Relaxed structures: amorphous SiO2/HfO2 with an oxide layer of 75% Dy and 25% Mo

Each slab has the added oxide between SiO2 below and HfO2 above. Learned potentials melted, quenched and relaxed it. DFT then relaxed only its middle, for up to 12 steps.

A slab (Dy6Hf24Mo2O111Si24), relaxed in r2SCAN:
167
Lattice="10.5 0 0 0 10.5 0 0 0 30" pbc="T T F"
O 7.371 4.934 5.482
O 4.651 5.591 5.454
O 1.428 1.684 5.729
O 9.384 2.866 5.724
O 2.756 3.813 5.69
O 6.246 7.569 5.668
O 9.777 0.232 5.993
Si 6.162 5.963 5.971
O 4.251 1.66 6.156
Si 10.389 1.69 6.297
O 6.855 2.518 6.334
Si 8.045 3.649 6.31
Si 3.29 5.213 6.273
O 2.093 6.323 6.285
O 6.211 10.37 6.295
Si 2.782 2.344 6.378
O 8.3 8.687 6.442
O 0.492 8.458 6.632
Si 6.706 8.83 6.614
Si 5.757 1.38 6.769
Si 9.676 9.382 6.877
Si 1.117 7.121 7.323
O 6.214 5.723 7.576
O 8.59 4.231 7.75
O 3.717 4.89 7.803
O 10.267 6.33 7.809
O 10.495 1.789 7.929
O 2.528 2.356 7.997
O 6.161 8.542 8.111
O 5.701 1.542 8.382
O 9.468 9.701 8.448
O 0.676 4.146 8.614
Si 9.78 4.975 8.575
Si 5.046 5.304 8.608
O 2.06 7.514 8.595
Si 1.121 2.605 8.771
O 5.612 3.989 9.415
Si 5.543 8.383 9.557
O 5.102 6.712 9.681
Si 5.645 2.366 9.768
O 4.234 9.31 9.84
O 9.122 5.218 10.024
Si 9.582 9.267 9.988
O 1.197 1.972 10.216
Si 1.561 7.745 10.157
O 8.965 7.805 10.339
O 0.68 9.107 10.256
O 6.869 1.567 10.529
O 6.61 9.172 10.524
O 0.702 6.507 10.729
O 4.386 2.173 10.753
O 8.835 10.372 10.888
Si 9.578 6.444 10.989
Si 7.237 0.084 11.132
O 2.772 7.89 11.227
Si 3.605 9.326 11.362
O 2.624 0.075 11.542
Si 1.665 1.372 11.63
Si 4.056 2.753 12.272
O 4.376 4.323 12.326
O 0.309 1 12.433
O 2.418 2.569 12.412
O 9.174 6.2 12.5
O 4.652 9.016 12.531
Dy 4.468 6.43 12.636
O 6.899 0.142 12.711
O 4.621 1.712 13.38
O 2.735 6.935 13.813
Si 10.494 1.432 13.942
O 0.197 8.387 14.025
O 9.775 2.869 14.093
Mo 5.57 10.356 14.139
Dy 9.228 4.954 14.238
O 5.537 6.012 14.364
O 7.14 3.902 14.533
O 6.486 8.966 14.749
O 9.421 0.488 14.787
O 1.355 1.212 14.836
Mo 1.416 7.413 14.877
O 3.976 10.166 14.867
Dy 8.701 8.718 14.974
Si 5.769 4.619 15.12
O 0.572 5.912 15.257
O 6.165 1.042 15.387
O 4.502 3.688 15.428
Dy 3.589 1.79 15.602
Dy 8.063 2.203 15.725
O 8.297 6.606 15.755
O 2.029 8.357 16.247
O 8.94 4.227 16.44
Hf 0.449 0.558 16.601
O 6.34 4.925 16.722
O 9.659 9.306 16.738
Si 7.898 5.454 16.801
O 9.778 1.933 17.148
O 1.984 1.957 17.225
O 7.558 2.577 18.213
O 4.356 2.26 18.259
O 0.783 4.464 18.428
O 8.112 5.243 18.407
O 0.559 7.431 18.443
O 4.486 7.474 18.412
O 4.394 10.063 18.424
O 0.805 10.182 18.422
Hf 9.455 3.573 18.522
O 4.135 4.758 18.481
O 7.728 7.699 18.467
Dy 2.565 8.607 18.51
O 7.636 10.202 18.501
Hf 2.576 3.445 18.627
Hf 5.84 3.535 18.723
Hf 9.503 8.724 18.737
Hf 5.999 8.77 18.903
O 9.649 2.008 19.834
Hf 4.249 0.846 19.92
Hf 7.746 1.002 19.925
Hf 0.743 6.052 19.949
O 2.413 2.018 20.017
Hf 4.245 6.162 19.968
Hf 0.811 0.772 20.108
Hf 7.79 6.32 20.11
O 2.49 7.157 20.137
O 5.977 2.062 20.171
O 6.072 4.771 20.325
O 9.509 7.295 20.346
O 2.473 4.666 20.426
O 9.477 4.69 20.394
O 6.02 7.348 20.389
O 2.521 10.008 20.44
O 9.538 10.008 20.413
O 5.979 10.05 20.486
O 0.76 0.618 22.109
O 4.255 0.617 22.103
O 7.764 0.62 22.101
O 0.761 5.867 22.105
O 4.258 5.868 22.105
O 7.761 5.871 22.103
O 0.759 3.345 22.299
O 4.256 3.346 22.294
O 7.758 3.348 22.296
O 0.761 8.594 22.297
O 4.257 8.596 22.301
O 7.76 8.6 22.297
Hf 2.507 4.466 22.59
Hf 6.007 4.465 22.589
Hf 9.508 4.465 22.589
Hf 2.508 9.714 22.594
Hf 6.008 9.713 22.588
Hf 9.512 9.716 22.59
Hf 0.758 1.881 23.691
Hf 4.256 1.879 23.684
Hf 7.758 1.879 23.684
Hf 0.759 7.13 23.688
Hf 4.258 7.129 23.689
Hf 7.76 7.132 23.685
O 2.509 0.591 24.063
O 6.009 0.59 24.054
O 9.508 0.59 24.061
O 2.508 3.032 24.116
O 6.005 3.029 24.11
O 9.506 3.031 24.114
O 2.508 5.84 24.061
O 6.01 5.84 24.057
O 9.509 5.842 24.057
O 2.507 8.281 24.121
O 6.009 8.281 24.114
O 9.509 8.283 24.115

A slab (Dy6Hf24Mo2O111Si24), relaxed in r2SCAN:
167
Lattice="10.5 0 0 0 10.5 0 0 0 30" pbc="T T F"
O 0.847 8.879 5.334
O 0.932 1.259 5.55
O 0.265 6.257 5.661
O 2.784 7.264 5.676
Si 1.23 7.497 6.104
Si 0.783 10.255 6.185
O 1.045 3.868 6.255
O 8.918 4.305 6.323
O 5.348 8.243 6.286
O 4.71 5.647 6.414
Si 4.135 7.156 6.533
Si 10.377 4.962 6.568
Si 1.398 2.364 6.679
O 9.794 10.191 6.781
O 8.168 1.87 6.904
O 2.973 2.084 6.98
O 4.761 0.127 7.07
O 6.418 3.913 7.101
O 2.071 10.156 7.203
Si 7.937 3.423 7.278
O 7.31 9.97 7.286
Si 5.804 9.42 7.354
Si 8.584 0.428 7.528
Si 3.33 0.616 7.61
Si 5.347 4.935 7.73
O 1.03 7.616 7.734
O 0.608 2.029 8.06
O 10.328 5.417 8.13
O 3.703 7.353 8.092
O 4.253 4.157 8.639
O 5.888 6.121 8.752
O 8.192 3.64 8.851
Si 0.256 6.779 8.899
O 5.713 8.797 8.858
O 9.165 0.664 9.05
Si 4.938 7.411 9.148
O 3.46 0.611 9.217
Si 10.473 1.506 9.419
O 9.457 7.405 9.646
O 1.409 6.561 10.032
Si 3.982 3.876 10.232
O 1.01 0.69 10.313
Si 8.819 3.749 10.345
Si 2.55 0.054 10.518
O 10.111 2.723 10.452
O 2.527 3.334 10.535
O 5.228 2.938 10.692
O 4.502 7.583 10.654
O 2.114 8.983 10.716
O 9.417 5.144 10.881
O 4.211 5.131 11.239
Si 9.296 6.759 11.161
Si 1.576 7.564 11.319
O 7.755 3.166 11.387
O 7.867 6.905 11.846
O 2.97 0.769 11.865
Si 6.284 2.697 11.858
Si 4.197 6.585 11.872
O 0.062 7.432 11.98
Dy 1.528 2.32 12.073
O 6.189 1.147 12.176
O 6.53 9.061 12.157
O 2.689 6.983 12.375
O 5.389 6.764 12.947
Si 6.805 7.623 12.854
Si 6.25 10.346 13.111
O 6.087 3.58 13.261
O 4.836 9.992 13.85
O 1.169 3.081 14.033
O 1.134 9.731 14.089
O 7.43 0.046 14.174
O 7.394 7.756 14.318
Mo 6.936 3.828 14.906
O 8.24 2.689 15.086
O 0.224 5.372 15.128
Si 1.249 4.156 15.231
O 7.71 5.329 15.214
Si 4.291 10.053 15.383
O 2.849 4.59 15.456
O 9.768 8.655 15.581
O 3.106 8.904 15.643
O 3.653 0.997 15.684
Mo 0.997 9.241 15.7
Hf 7.548 9.229 15.712
O 5.767 3.575 16.204
Dy 3.243 6.627 16.265
O 5.66 9.906 16.293
Dy 9.449 6.499 16.45
O 0.814 0.242 16.699
Dy 9.498 1.783 16.708
Dy 3.603 2.768 16.679
O 0.974 3.373 16.692
O 5.173 7.068 16.737
O 1.19 7.523 16.716
O 8.258 0.111 16.973
O 7.784 7.828 17.201
Dy 6.434 0.4 18.334
O 7.871 2.374 18.29
O 2.445 5.626 18.335
Hf 6.277 7.099 18.347
O 5.086 2.233 18.409
O 7.702 5.374 18.363
O 10.359 5.676 18.447
O 2.458 2.043 18.477
O 5.119 5.288 18.591
O 2.521 9.078 18.574
O 10.45 1.995 18.675
O 10.454 9.047 18.7
Hf 1.19 3.856 18.813
O 5.502 8.968 18.782
Hf 6.495 3.805 18.927
Hf 1.262 7.387 18.918
Hf 1.286 0.249 18.965
O 8.003 0.225 19.927
Hf 8.991 5.606 20.034
O 7.951 7.405 19.962
Hf 3.861 2.021 20.109
Hf 9.006 2.044 20.098
Hf 3.824 5.561 20.101
Hf 3.992 9.039 20.08
O 2.656 3.828 20.216
Hf 9.081 9.036 20.151
O 2.694 7.285 20.321
O 2.7 0.314 20.37
O 7.895 3.811 20.419
O 10.433 3.87 20.432
O 5.196 0.401 20.489
O 5.194 7.167 20.501
O 10.482 0.32 20.583
O 5.215 3.716 20.58
O 10.459 7.235 20.558
O 4.064 2.048 22.2
O 9.311 2.046 22.196
O 4.059 5.54 22.202
O 9.308 5.54 22.203
O 4.062 9.039 22.203
O 9.311 9.037 22.201
O 1.337 2.042 22.396
O 6.588 2.041 22.392
O 1.334 5.541 22.405
O 6.585 5.54 22.399
O 1.336 9.039 22.399
O 6.586 9.04 22.396
Hf 0.225 0.291 22.683
Hf 5.474 0.291 22.685
Hf 0.221 3.791 22.689
Hf 5.471 3.79 22.684
Hf 0.222 7.29 22.692
Hf 5.471 7.288 22.686
Hf 2.809 2.042 23.784
Hf 8.058 2.042 23.78
Hf 2.808 5.539 23.788
Hf 8.056 5.539 23.787
Hf 2.807 9.039 23.787
Hf 8.057 9.039 23.784
O 1.661 0.292 24.21
O 4.102 0.293 24.155
O 6.911 0.292 24.209
O 9.35 0.293 24.15
O 1.659 3.789 24.215
O 4.1 3.79 24.158
O 6.909 3.789 24.209
O 9.35 3.789 24.16
O 1.659 7.293 24.219
O 4.099 7.29 24.157
O 6.909 7.291 24.212
O 9.349 7.29 24.162
